Relaxed structures from a DFT study of these cases:
- a 2-atom Ag cluster on bare WC(0001), ending in W
- a single Ag adatom on bare WC(0001), ending in W
- a 3-atom Ag cluster on bare WC(0001), ending in W
- a 4-atom Ag cluster on bare WC(0001), ending in W
- a 5-atom Ag cluster on bare WC(0001), ending in W
- a 6-atom Ag cluster on bare WC(0001), ending in W

They can include metastable forms and reference structures, such as a clean host or a free molecule. Learned potentials proposed many of the starting structures, and made any amorphous part.

A slab (Ag3C36W48), relaxed in RPBE with the first 36 atoms held:
87
Lattice="10.0706 0 0 -5.0353 8.7213 0 0 0 27" pbc="T T F"
W 0 0 2
W 5.035 0 2
W 2.518 1.454 2
W 7.553 1.454 2
W 0 2.907 2
W 5.035 2.907 2
W -2.518 4.361 2
W 2.518 4.361 2
W 0 5.814 2
W 5.035 5.814 2
W -2.518 7.268 2
W 2.518 7.268 2
C 1.678 0 3.416
C 6.714 0 3.416
C -0.839 1.454 3.416
C 4.196 1.454 3.416
C 1.678 2.907 3.416
C 6.714 2.907 3.416
C -0.839 4.361 3.416
C 4.196 4.361 3.416
C -3.357 5.814 3.416
C 1.678 5.814 3.416
C -0.839 7.268 3.416
C 4.196 7.268 3.416
W 0 0 4.833
W 5.035 0 4.833
W 2.518 1.454 4.833
W 7.553 1.454 4.833
W 0 2.907 4.833
W 5.035 2.907 4.833
W -2.518 4.361 4.833
W 2.518 4.361 4.833
W 0 5.814 4.833
W 5.035 5.814 4.833
W -2.518 7.268 4.833
W 2.518 7.268 4.833
C 1.676 0 6.271
C -0.839 1.454 6.272
C 4.197 1.452 6.271
C 1.68 2.909 6.271
C 6.715 2.905 6.271
C -0.838 4.363 6.271
C 4.196 4.361 6.272
C 1.68 5.818 6.279
C 6.711 5.814 6.271
C -0.84 7.268 6.272
C 4.192 7.268 6.279
C 1.68 8.718 6.279
W 10.068 0 7.705
W 2.518 1.454 7.697
W 7.554 1.452 7.705
W 0.001 2.909 7.697
W 5.036 2.906 7.698
W -2.518 4.361 7.697
W 2.519 4.363 7.705
W 0.001 5.816 7.705
W 5.033 5.814 7.705
W -2.52 7.268 7.697
W 2.518 7.268 7.723
W 0.001 8.719 7.705
C 1.676 0.002 9.149
C -0.835 1.461 9.15
C 4.196 1.451 9.149
C 1.681 2.909 9.149
C 6.716 2.906 9.149
C -0.839 4.364 9.149
C 4.2 4.354 9.15
C 6.711 5.813 9.149
C -0.847 7.268 9.15
C 1.68 5.817 9.179
C 4.193 7.268 9.18
C 1.68 8.719 9.18
W 0.024 0.022 10.527
W 5.004 0.01 10.527
W 2.518 1.454 10.512
W 7.56 1.485 10.527
W -0.001 2.906 10.513
W 5.034 2.909 10.513
W 2.525 4.33 10.527
W -2.518 4.361 10.512
W -0.031 5.805 10.527
W 5.059 5.792 10.527
W -2.516 7.268 10.513
W 2.517 7.267 10.627
Ag 6.71 0.007 12.89
Ag 1.674 5.807 12.892
Ag 4.204 7.268 12.89

A slab (Ag3C36W48), relaxed in PBEsol with the first 36 atoms held:
87
Lattice="10.0706 0 0 -5.0353 8.7213 0 0 0 27" pbc="T T F"
W 0 0 2
W 5.035 0 2
W 2.518 1.454 2
W 7.553 1.454 2
W 0 2.907 2
W 5.035 2.907 2
W -2.518 4.361 2
W 2.518 4.361 2
W 0 5.814 2
W 5.035 5.814 2
W -2.518 7.268 2
W 2.518 7.268 2
C 1.678 0 3.416
C 6.714 0 3.416
C -0.839 1.454 3.416
C 4.196 1.454 3.416
C 1.678 2.907 3.416
C 6.714 2.907 3.416
C -0.839 4.361 3.416
C 4.196 4.361 3.416
C -3.357 5.814 3.416
C 1.678 5.814 3.416
C -0.839 7.268 3.416
C 4.196 7.268 3.416
W 0 0 4.833
W 5.035 0 4.833
W 2.518 1.454 4.833
W 7.553 1.454 4.833
W 0 2.907 4.833
W 5.035 2.907 4.833
W -2.518 4.361 4.833
W 2.518 4.361 4.833
W 0 5.814 4.833
W 5.035 5.814 4.833
W -2.518 7.268 4.833
W 2.518 7.268 4.833
C 1.676 0.001 6.247
C -0.839 1.454 6.248
C 4.197 1.452 6.247
C 1.68 2.909 6.247
C 6.715 2.906 6.247
C -0.839 4.363 6.247
C 4.196 4.36 6.248
C 6.711 5.814 6.247
C -0.84 7.268 6.247
C 1.68 5.817 6.254
C 4.192 7.268 6.254
C 1.68 8.718 6.254
W 10.069 0 7.662
W 2.518 1.454 7.654
W 7.554 1.452 7.662
W 0.001 2.909 7.654
W 5.036 2.905 7.654
W -2.518 4.361 7.654
W 2.519 4.362 7.662
W 0 5.816 7.661
W 5.034 5.814 7.662
W -2.52 7.268 7.654
W 2.518 7.268 7.677
W 0 8.72 7.661
C 1.678 0.002 9.084
C 6.712 0.003 9.111
C -0.835 1.462 9.085
C 4.195 1.452 9.084
C 1.68 2.906 9.084
C 6.715 2.908 9.084
C -0.841 4.362 9.084
C 4.201 4.353 9.085
C 1.677 5.812 9.111
C 6.713 5.812 9.084
C -0.849 7.268 9.085
C 4.199 7.268 9.111
W 0.029 0.026 10.443
W 4.999 0.012 10.443
W 2.518 1.454 10.426
W 7.561 1.491 10.443
W 0 2.907 10.429
W 5.035 2.907 10.429
W 2.526 4.323 10.444
W -2.518 4.361 10.426
W -0.037 5.803 10.443
W 5.064 5.789 10.444
W -2.518 7.268 10.429
W 2.518 7.268 10.511
Ag 1.7 5.853 12.67
Ag 4.152 7.268 12.673
Ag 1.7 8.683 12.673

A slab (Ag3C36W48), relaxed in RPBE with the first 36 atoms held:
87
Lattice="10.0706 0 0 -5.0353 8.7213 0 0 0 27" pbc="T T F"
W 0 0 2
W 5.035 0 2
W 2.518 1.454 2
W 7.553 1.454 2
W 0 2.907 2
W 5.035 2.907 2
W -2.518 4.361 2
W 2.518 4.361 2
W 0 5.814 2
W 5.035 5.814 2
W -2.518 7.268 2
W 2.518 7.268 2
C 1.678 0 3.416
C 6.714 0 3.416
C -0.839 1.454 3.416
C 4.196 1.454 3.416
C 1.678 2.907 3.416
C 6.714 2.907 3.416
C -0.839 4.361 3.416
C 4.196 4.361 3.416
C -3.357 5.814 3.416
C 1.678 5.814 3.416
C -0.839 7.268 3.416
C 4.196 7.268 3.416
W 0 0 4.833
W 5.035 0 4.833
W 2.518 1.454 4.833
W 7.553 1.454 4.833
W 0 2.907 4.833
W 5.035 2.907 4.833
W -2.518 4.361 4.833
W 2.518 4.361 4.833
W 0 5.814 4.833
W 5.035 5.814 4.833
W -2.518 7.268 4.833
W 2.518 7.268 4.833
C 1.676 0 6.272
C 6.715 0.002 6.277
C 4.196 1.454 6.272
C 9.23 1.454 6.277
C 1.678 2.907 6.272
C 6.715 2.905 6.275
C -0.839 4.361 6.272
C 4.197 4.36 6.271
C -3.357 5.814 6.271
C 1.68 5.816 6.272
C -0.839 7.268 6.272
C 4.196 7.269 6.273
W 5.035 0 7.704
W 10.068 0.001 7.706
W 2.516 1.454 7.7
W 7.553 1.454 7.714
W 0 2.908 7.704
W 5.036 2.906 7.702
W -2.517 4.359 7.702
W 2.519 4.361 7.699
W 0.001 5.815 7.7
W 5.036 5.813 7.698
W -2.519 7.267 7.699
W 2.518 7.27 7.706
C 1.676 -0.001 9.155
C 6.709 0 9.176
C -0.837 1.458 9.176
C 4.19 1.458 9.151
C 1.684 2.909 9.151
C 6.713 2.909 9.163
C -0.84 4.368 9.151
C 4.2 4.357 9.152
C 1.68 5.816 9.155
C 6.715 5.809 9.152
C -0.844 7.264 9.151
C 4.198 7.264 9.153
W 2.521 1.454 10.522
W 0.019 2.931 10.525
W 5.028 2.908 10.524
W -2.515 4.368 10.524
W 2.522 4.36 10.517
W -0.002 5.812 10.522
W 5.034 5.817 10.512
W 2.525 7.242 10.536
W -2.52 7.264 10.517
W -5.017 8.702 10.536
W -0.03 8.717 10.525
W 7.541 1.474 10.565
Ag 6.692 0.046 12.869
Ag 9.201 1.496 12.869
Ag 7.927 0.805 15.219

A slab (Ag3C36W48), relaxed in PBEsol with the first 36 atoms held:
87
Lattice="10.0706 0 0 -5.0353 8.7213 0 0 0 27" pbc="T T F"
W 0 0 2
W 5.035 0 2
W 2.518 1.454 2
W 7.553 1.454 2
W 0 2.907 2
W 5.035 2.907 2
W -2.518 4.361 2
W 2.518 4.361 2
W 0 5.814 2
W 5.035 5.814 2
W -2.518 7.268 2
W 2.518 7.268 2
C 1.678 0 3.416
C 6.714 0 3.416
C -0.839 1.454 3.416
C 4.196 1.454 3.416
C 1.678 2.907 3.416
C 6.714 2.907 3.416
C -0.839 4.361 3.416
C 4.196 4.361 3.416
C -3.357 5.814 3.416
C 1.678 5.814 3.416
C -0.839 7.268 3.416
C 4.196 7.268 3.416
W 0 0 4.833
W 5.035 0 4.833
W 2.518 1.454 4.833
W 7.553 1.454 4.833
W 0 2.907 4.833
W 5.035 2.907 4.833
W -2.518 4.361 4.833
W 2.518 4.361 4.833
W 0 5.814 4.833
W 5.035 5.814 4.833
W -2.518 7.268 4.833
W 2.518 7.268 4.833
C 1.676 0 6.248
C 4.196 1.453 6.247
C 1.678 2.908 6.248
C 6.715 2.905 6.249
C -0.839 4.361 6.247
C 4.197 4.36 6.247
C -3.357 5.814 6.246
C 1.68 5.816 6.248
C -0.839 7.268 6.248
C 4.195 7.269 6.249
C 6.715 0.002 6.253
C 9.229 1.454 6.253
W 5.034 0 7.661
W 10.069 0.001 7.664
W 2.517 1.453 7.657
W 7.552 1.454 7.67
W 0 2.908 7.661
W 5.036 2.906 7.658
W -2.517 4.36 7.658
W 2.519 4.361 7.656
W 0.001 5.815 7.657
W 5.036 5.813 7.654
W -2.519 7.266 7.656
W 2.518 7.27 7.664
C 1.679 -0.001 9.089
C 6.709 -0.001 9.111
C -0.836 1.458 9.111
C 4.189 1.458 9.085
C 1.686 2.909 9.085
C 6.711 2.913 9.092
C -0.84 4.369 9.085
C 4.2 4.357 9.087
C 1.679 5.814 9.089
C 6.715 5.809 9.087
C -0.845 7.261 9.085
C 4.198 7.264 9.088
W 2.522 1.454 10.435
W 0.024 2.934 10.439
W 5.027 2.908 10.436
W -2.514 4.368 10.436
W 2.522 4.361 10.43
W -0.002 5.811 10.435
W 5.034 5.817 10.426
W 2.526 7.237 10.449
W -2.52 7.264 10.43
W -5.013 8.699 10.449
W -0.035 8.714 10.439
W 7.536 1.483 10.476
Ag 6.708 0.078 12.649
Ag 9.166 1.498 12.649
Ag 7.704 1.191 14.841

A slab (Ag4C36W48), relaxed in r2SCAN+rVV10 with the first 36 atoms held:
88
Lattice="10.0706 0 0 -5.0353 8.7213 0 0 0 27" pbc="T T F"
W 0 0 2
W 5.035 0 2
W 2.518 1.454 2
W 7.553 1.454 2
W 0 2.907 2
W 5.035 2.907 2
W -2.518 4.361 2
W 2.518 4.361 2
W 0 5.814 2
W 5.035 5.814 2
W -2.518 7.268 2
W 2.518 7.268 2
C 1.678 0 3.416
C 6.714 0 3.416
C -0.839 1.454 3.416
C 4.196 1.454 3.416
C 1.678 2.907 3.416
C 6.714 2.907 3.416
C -0.839 4.361 3.416
C 4.196 4.361 3.416
C -3.357 5.814 3.416
C 1.678 5.814 3.416
C -0.839 7.268 3.416
C 4.196 7.268 3.416
W 0 0 4.833
W 5.035 0 4.833
W 2.518 1.454 4.833
W 7.553 1.454 4.833
W 0 2.907 4.833
W 5.035 2.907 4.833
W -2.518 4.361 4.833
W 2.518 4.361 4.833
W 0 5.814 4.833
W 5.035 5.814 4.833
W -2.518 7.268 4.833
W 2.518 7.268 4.833
C 6.713 0.002 6.255
C -0.84 1.454 6.252
C 4.198 1.454 6.255
C 1.677 2.905 6.252
C 6.716 2.912 6.259
C -0.843 4.362 6.261
C 4.196 4.36 6.252
C -3.355 5.812 6.261
C 1.675 5.815 6.254
C -0.839 7.268 6.259
C 4.195 7.266 6.252
C -3.355 8.719 6.254
W 5.036 0.002 7.668
W 2.518 1.452 7.663
W 7.554 1.456 7.667
W -0.001 2.906 7.665
W 5.037 2.91 7.667
W -2.517 4.363 7.686
W 2.517 4.359 7.659
W -0.003 5.814 7.674
W 5.035 5.813 7.665
W -2.516 7.266 7.674
W 2.516 7.268 7.663
W 5.034 8.72 7.659
C 1.674 0.003 9.095
C 6.722 0.004 9.099
C -0.835 1.447 9.091
C 4.195 1.463 9.099
C 1.681 2.901 9.095
C 6.718 2.915 9.116
C -0.834 4.357 9.125
C 4.188 4.361 9.091
C 1.683 5.812 9.095
C 6.708 5.818 9.125
C -0.833 7.279 9.123
C 4.189 7.267 9.095
W 10.062 0.002 10.439
W 2.524 4.354 10.439
W 5.051 0.028 10.464
W 7.563 1.429 10.456
W 2.52 1.455 10.452
W 0.025 2.877 10.451
W 5.009 2.904 10.456
W 0.054 5.803 10.467
W 4.997 5.821 10.451
W -2.555 7.309 10.466
W 2.517 7.271 10.452
W 7.543 4.343 10.551
Ag -0.856 7.24 12.67
Ag 6.728 2.932 12.753
Ag -0.897 4.351 12.759
Ag 6.734 5.759 12.759

A slab (Ag4C36W48), relaxed in r2SCAN+rVV10 with the first 36 atoms held:
88
Lattice="10.0706 0 0 -5.0353 8.7213 0 0 0 27" pbc="T T F"
W 0 0 2
W 5.035 0 2
W 2.518 1.454 2
W 7.553 1.454 2
W 0 2.907 2
W 5.035 2.907 2
W -2.518 4.361 2
W 2.518 4.361 2
W 0 5.814 2
W 5.035 5.814 2
W -2.518 7.268 2
W 2.518 7.268 2
C 1.678 0 3.416
C 6.714 0 3.416
C -0.839 1.454 3.416
C 4.196 1.454 3.416
C 1.678 2.907 3.416
C 6.714 2.907 3.416
C -0.839 4.361 3.416
C 4.196 4.361 3.416
C -3.357 5.814 3.416
C 1.678 5.814 3.416
C -0.839 7.268 3.416
C 4.196 7.268 3.416
W 0 0 4.833
W 5.035 0 4.833
W 2.518 1.454 4.833
W 7.553 1.454 4.833
W 0 2.907 4.833
W 5.035 2.907 4.833
W -2.518 4.361 4.833
W 2.518 4.361 4.833
W 0 5.814 4.833
W 5.035 5.814 4.833
W -2.518 7.268 4.833
W 2.518 7.268 4.833
C 1.679 0.002 6.254
C 6.714 0 6.255
C 4.197 1.456 6.261
C 9.229 1.454 6.254
C 1.678 2.907 6.255
C 6.711 2.907 6.261
C -0.841 4.361 6.254
C 4.198 4.358 6.261
C -3.357 5.814 6.255
C 1.679 5.813 6.254
C -0.838 7.269 6.254
C 4.197 7.266 6.254
W 0 0 7.661
W 5.036 0.001 7.669
W 2.518 1.455 7.669
W 7.551 1.453 7.669
W -0.003 2.907 7.662
W 5.035 2.907 7.685
W 2.518 4.359 7.669
W 7.551 4.361 7.669
W 0 5.814 7.661
W 5.036 5.813 7.669
W -2.516 7.27 7.662
W 2.519 7.266 7.662
C 1.677 0 9.099
C 4.194 1.45 9.126
C -0.839 1.452 9.099
C 1.667 2.907 9.098
C 6.718 2.907 9.126
C -0.839 4.362 9.099
C 4.194 4.365 9.126
C -3.351 5.824 9.098
C 1.677 5.814 9.099
C -0.838 7.267 9.099
C 4.197 7.269 9.099
C 1.684 8.712 9.098
W 0 0 10.442
W 0.002 2.907 10.449
W 0 5.814 10.442
W -2.518 7.266 10.449
W 2.517 7.27 10.449
W 2.48 1.448 10.462
W 7.577 1.424 10.462
W 5.035 2.907 10.513
W -2.494 4.391 10.463
W 2.48 4.367 10.463
W 5.049 5.85 10.463
W 0.014 8.686 10.462
Ag 4.194 1.453 12.724
Ag 6.715 2.906 12.724
Ag 4.197 4.363 12.724
Ag 5.035 2.907 14.882

A slab (Ag4C36W48), relaxed in r2SCAN+rVV10 with the first 36 atoms held:
88
Lattice="10.0706 0 0 -5.0353 8.7213 0 0 0 27" pbc="T T F"
W 0 0 2
W 5.035 0 2
W 2.518 1.454 2
W 7.553 1.454 2
W 0 2.907 2
W 5.035 2.907 2
W -2.518 4.361 2
W 2.518 4.361 2
W 0 5.814 2
W 5.035 5.814 2
W -2.518 7.268 2
W 2.518 7.268 2
C 1.678 0 3.416
C 6.714 0 3.416
C -0.839 1.454 3.416
C 4.196 1.454 3.416
C 1.678 2.907 3.416
C 6.714 2.907 3.416
C -0.839 4.361 3.416
C 4.196 4.361 3.416
C -3.357 5.814 3.416
C 1.678 5.814 3.416
C -0.839 7.268 3.416
C 4.196 7.268 3.416
W 0 0 4.833
W 5.035 0 4.833
W 2.518 1.454 4.833
W 7.553 1.454 4.833
W 0 2.907 4.833
W 5.035 2.907 4.833
W -2.518 4.361 4.833
W 2.518 4.361 4.833
W 0 5.814 4.833
W 5.035 5.814 4.833
W -2.518 7.268 4.833
W 2.518 7.268 4.833
C 1.678 0 6.253
C 6.714 0 6.258
C -0.839 1.454 6.253
C 4.197 1.452 6.255
C 1.679 2.907 6.253
C 6.714 2.908 6.253
C -0.838 4.363 6.255
C 4.196 4.36 6.253
C -3.358 5.815 6.253
C 1.678 5.815 6.259
C -0.839 7.268 6.259
C 4.194 7.268 6.255
W -0.001 0.001 7.664
W 2.517 1.452 7.664
W 7.554 1.456 7.666
W 0.002 2.908 7.665
W 5.037 2.906 7.664
W -2.518 4.362 7.665
W 2.519 4.358 7.667
W 0.001 5.815 7.674
W 5.034 5.813 7.665
W -2.521 7.268 7.667
W 2.516 7.268 7.675
W 0.001 8.72 7.674
C 1.67 0.005 9.098
C 6.719 0.009 9.119
C -0.831 1.458 9.098
C 4.193 1.457 9.101
C 1.678 2.897 9.098
C 6.713 2.917 9.098
C -0.842 4.356 9.101
C 4.204 4.356 9.098
C 1.683 5.805 9.118
C 6.705 5.809 9.098
C -0.85 7.268 9.118
C 4.201 7.267 9.101
W 0.002 0.006 10.454
W 5.014 0.037 10.472
W 2.511 1.453 10.455
W 7.568 1.48 10.455
W 0.004 2.902 10.455
W 5.039 2.912 10.454
W 2.533 4.334 10.455
W 7.547 4.362 10.455
W -0.021 5.778 10.472
W 5.038 5.809 10.455
W -2.549 7.268 10.455
W 2.56 7.268 10.472
Ag 6.718 0.009 12.708
Ag 1.684 5.807 12.708
Ag -0.849 7.271 12.708
Ag 0.84 7.27 14.862

A slab (Ag4C36W48), relaxed in RPBE with the first 36 atoms held:
88
Lattice="10.0706 0 0 -5.0353 8.7213 0 0 0 27" pbc="T T F"
W 0 0 2
W 5.035 0 2
W 2.518 1.454 2
W 7.553 1.454 2
W 0 2.907 2
W 5.035 2.907 2
W -2.518 4.361 2
W 2.518 4.361 2
W 0 5.814 2
W 5.035 5.814 2
W -2.518 7.268 2
W 2.518 7.268 2
C 1.678 0 3.416
C 6.714 0 3.416
C -0.839 1.454 3.416
C 4.196 1.454 3.416
C 1.678 2.907 3.416
C 6.714 2.907 3.416
C -0.839 4.361 3.416
C 4.196 4.361 3.416
C -3.357 5.814 3.416
C 1.678 5.814 3.416
C -0.839 7.268 3.416
C 4.196 7.268 3.416
W 0 0 4.833
W 5.035 0 4.833
W 2.518 1.454 4.833
W 7.553 1.454 4.833
W 0 2.907 4.833
W 5.035 2.907 4.833
W -2.518 4.361 4.833
W 2.518 4.361 4.833
W 0 5.814 4.833
W 5.035 5.814 4.833
W -2.518 7.268 4.833
W 2.518 7.268 4.833
C 6.714 0.002 6.272
C -0.84 1.454 6.27
C 4.197 1.454 6.272
C 1.677 2.906 6.271
C 6.716 2.912 6.276
C -0.842 4.362 6.278
C 4.197 4.361 6.271
C -3.355 5.812 6.278
C 1.675 5.814 6.272
C -0.84 7.267 6.276
C 4.196 7.266 6.271
C -3.355 8.718 6.272
W -0.001 -0.001 7.695
W 5.035 0 7.702
W 2.518 1.453 7.698
W 7.554 1.457 7.701
W -0.002 2.908 7.702
W 5.037 2.91 7.701
W -2.517 4.363 7.721
W 2.517 4.36 7.695
W -0.004 5.814 7.711
W 5.037 5.813 7.702
W -2.516 7.264 7.711
W 2.517 7.267 7.697
C 6.722 0.004 9.149
C -0.836 1.448 9.143
C 4.195 1.463 9.149
C 1.679 2.902 9.146
C 4.19 4.361 9.143
C 1.678 5.813 9.15
C 4.191 7.266 9.146
C -3.358 8.72 9.15
C 6.72 2.918 9.169
C -0.84 4.36 9.183
C -3.357 5.813 9.183
C -0.834 7.277 9.174
W 5.05 0.026 10.526
W 10.063 0.002 10.507
W 7.562 1.432 10.522
W 2.519 1.455 10.517
W 0.021 2.88 10.519
W 5.012 2.904 10.522
W 2.523 4.356 10.507
W 0.043 5.811 10.543
W 5 5.819 10.518
W -2.542 7.303 10.543
W 2.518 7.27 10.517
W 7.539 4.337 10.637
Ag -0.819 7.303 12.836
Ag 6.691 2.867 12.915
Ag -0.866 4.327 12.917
Ag 6.696 5.775 12.917

A slab (Ag4C36W48), relaxed in PBEsol with the first 36 atoms held:
88
Lattice="10.0706 0 0 -5.0353 8.7213 0 0 0 27" pbc="T T F"
W 0 0 2
W 5.035 0 2
W 2.518 1.454 2
W 7.553 1.454 2
W 0 2.907 2
W 5.035 2.907 2
W -2.518 4.361 2
W 2.518 4.361 2
W 0 5.814 2
W 5.035 5.814 2
W -2.518 7.268 2
W 2.518 7.268 2
C 1.678 0 3.416
C 6.714 0 3.416
C -0.839 1.454 3.416
C 4.196 1.454 3.416
C 1.678 2.907 3.416
C 6.714 2.907 3.416
C -0.839 4.361 3.416
C 4.196 4.361 3.416
C -3.357 5.814 3.416
C 1.678 5.814 3.416
C -0.839 7.268 3.416
C 4.196 7.268 3.416
W 0 0 4.833
W 5.035 0 4.833
W 2.518 1.454 4.833
W 7.553 1.454 4.833
W 0 2.907 4.833
W 5.035 2.907 4.833
W -2.518 4.361 4.833
W 2.518 4.361 4.833
W 0 5.814 4.833
W 5.035 5.814 4.833
W -2.518 7.268 4.833
W 2.518 7.268 4.833
C 6.714 0.002 6.247
C -0.84 1.454 6.246
C 4.197 1.454 6.248
C 1.677 2.906 6.245
C 4.196 4.36 6.246
C 1.675 5.815 6.247
C 4.195 7.266 6.245
C -3.355 8.719 6.247
C 6.716 2.912 6.252
C -0.842 4.361 6.253
C -3.355 5.812 6.253
C -0.839 7.268 6.252
W 5.036 0.001 7.66
W 10.069 -0.001 7.651
W 2.518 1.453 7.654
W 7.554 1.456 7.658
W -0.001 2.906 7.658
W 5.037 2.909 7.658
W -2.517 4.363 7.674
W 2.518 4.359 7.652
W -0.002 5.814 7.666
W 5.035 5.814 7.658
W -2.517 7.266 7.666
W 2.517 7.268 7.654
C 1.674 0.004 9.081
C 6.721 0.002 9.085
C -0.837 1.448 9.078
C 4.194 1.461 9.085
C 1.681 2.901 9.082
C 6.717 2.913 9.1
C -0.835 4.358 9.111
C 4.189 4.36 9.078
C 1.684 5.813 9.081
C 6.709 5.817 9.111
C -0.834 7.277 9.108
C 4.189 7.267 9.082
W 5.051 0.027 10.445
W 10.062 0.003 10.421
W 7.562 1.429 10.439
W 2.519 1.456 10.431
W 0.024 2.877 10.435
W 5.009 2.902 10.439
W 2.524 4.355 10.421
W 0.054 5.806 10.45
W 4.997 5.82 10.435
W -2.552 7.311 10.45
W 2.519 7.27 10.431
W 7.541 4.341 10.519
Ag -0.861 7.23 12.629
Ag 6.734 2.943 12.703
Ag -0.901 4.357 12.71
Ag 6.741 5.759 12.71

A slab (Ag4C36W48), relaxed in RPBE with the first 36 atoms held:
88
Lattice="10.0706 0 0 -5.0353 8.7213 0 0 0 27" pbc="T T F"
W 0 0 2
W 5.035 0 2
W 2.518 1.454 2
W 7.553 1.454 2
W 0 2.907 2
W 5.035 2.907 2
W -2.518 4.361 2
W 2.518 4.361 2
W 0 5.814 2
W 5.035 5.814 2
W -2.518 7.268 2
W 2.518 7.268 2
C 1.678 0 3.416
C 6.714 0 3.416
C -0.839 1.454 3.416
C 4.196 1.454 3.416
C 1.678 2.907 3.416
C 6.714 2.907 3.416
C -0.839 4.361 3.416
C 4.196 4.361 3.416
C -3.357 5.814 3.416
C 1.678 5.814 3.416
C -0.839 7.268 3.416
C 4.196 7.268 3.416
W 0 0 4.833
W 5.035 0 4.833
W 2.518 1.454 4.833
W 7.553 1.454 4.833
W 0 2.907 4.833
W 5.035 2.907 4.833
W -2.518 4.361 4.833
W 2.518 4.361 4.833
W 0 5.814 4.833
W 5.035 5.814 4.833
W -2.518 7.268 4.833
W 2.518 7.268 4.833
C 1.679 0.002 6.273
C 6.714 0 6.274
C 4.198 1.456 6.28
C 9.229 1.453 6.273
C 1.678 2.907 6.274
C 6.71 2.907 6.28
C -0.842 4.361 6.273
C 4.198 4.358 6.28
C -3.357 5.814 6.274
C 1.679 5.812 6.273
C -0.838 7.27 6.272
C 4.197 7.266 6.273
W 0 0 7.697
W 5.036 0.002 7.705
W 2.519 1.455 7.705
W 7.551 1.454 7.705
W -0.002 2.907 7.697
W 5.035 2.907 7.722
W 2.519 4.359 7.705
W 7.551 4.361 7.705
W 0 5.814 7.697
W 5.036 5.813 7.705
W -2.517 7.27 7.697
W 2.519 7.266 7.697
C 1.678 0.001 9.152
C 4.196 1.453 9.181
C 9.23 1.453 9.152
C 1.669 2.907 9.151
C 6.714 2.907 9.181
C -0.84 4.362 9.152
C 4.196 4.361 9.181
C -3.352 5.822 9.151
C 1.678 5.813 9.152
C -0.838 7.268 9.152
C 4.197 7.268 9.152
C 1.683 8.713 9.151
W 0 0 10.508
W 2.484 1.449 10.531
W 7.573 1.427 10.531
W 0.001 2.907 10.515
W -2.497 4.388 10.531
W 2.484 4.365 10.531
W 0 5.814 10.508
W 5.048 5.845 10.531
W -2.518 7.267 10.515
W 2.517 7.269 10.515
W 0.013 8.69 10.531
W 5.035 2.907 10.596
Ag 4.175 1.417 12.887
Ag 6.756 2.907 12.887
Ag 4.175 4.397 12.887
Ag 5.035 2.907 15.139

A slab (Ag4C36W48), relaxed in PBEsol with the first 36 atoms held:
88
Lattice="10.0706 0 0 -5.0353 8.7213 0 0 0 27" pbc="T T F"
W 0 0 2
W 5.035 0 2
W 2.518 1.454 2
W 7.553 1.454 2
W 0 2.907 2
W 5.035 2.907 2
W -2.518 4.361 2
W 2.518 4.361 2
W 0 5.814 2
W 5.035 5.814 2
W -2.518 7.268 2
W 2.518 7.268 2
C 1.678 0 3.416
C 6.714 0 3.416
C -0.839 1.454 3.416
C 4.196 1.454 3.416
C 1.678 2.907 3.416
C 6.714 2.907 3.416
C -0.839 4.361 3.416
C 4.196 4.361 3.416
C -3.357 5.814 3.416
C 1.678 5.814 3.416
C -0.839 7.268 3.416
C 4.196 7.268 3.416
W 0 0 4.833
W 5.035 0 4.833
W 2.518 1.454 4.833
W 7.553 1.454 4.833
W 0 2.907 4.833
W 5.035 2.907 4.833
W -2.518 4.361 4.833
W 2.518 4.361 4.833
W 0 5.814 4.833
W 5.035 5.814 4.833
W -2.518 7.268 4.833
W 2.518 7.268 4.833
C 1.679 0.002 6.248
C 6.714 0 6.249
C 9.229 1.453 6.248
C 1.678 2.907 6.249
C -0.841 4.361 6.248
C -3.357 5.815 6.249
C 1.679 5.812 6.248
C -0.838 7.269 6.248
C 4.198 7.266 6.248
C 4.197 1.456 6.255
C 6.711 2.907 6.255
C 4.198 4.358 6.255
W 0 0 7.654
W 5.036 0.001 7.662
W 2.518 1.455 7.662
W 7.552 1.454 7.662
W -0.002 2.907 7.654
W 5.035 2.907 7.677
W 2.518 4.36 7.662
W 7.552 4.361 7.662
W 0 5.814 7.654
W 5.036 5.813 7.662
W -2.516 7.27 7.654
W 2.519 7.266 7.654
C 1.677 0 9.086
C 4.194 1.45 9.112
C -0.839 1.453 9.086
C 1.669 2.907 9.086
C 6.718 2.907 9.112
C -0.838 4.362 9.086
C 4.194 4.365 9.112
C -3.352 5.823 9.086
C 1.677 5.814 9.086
C -0.839 7.267 9.086
C 4.196 7.269 9.086
C 1.683 8.713 9.086
W 0 0 10.422
W 2.481 1.448 10.446
W 7.576 1.425 10.446
W 0.002 2.907 10.43
W -2.495 4.39 10.446
W 2.481 4.366 10.446
W 0 5.814 10.422
W 5.049 5.849 10.446
W -2.519 7.266 10.43
W 2.517 7.269 10.43
W 0.013 8.687 10.446
W 5.035 2.907 10.493
Ag 4.199 1.459 12.678
Ag 6.707 2.907 12.678
Ag 4.2 4.355 12.678
Ag 5.036 2.907 14.822
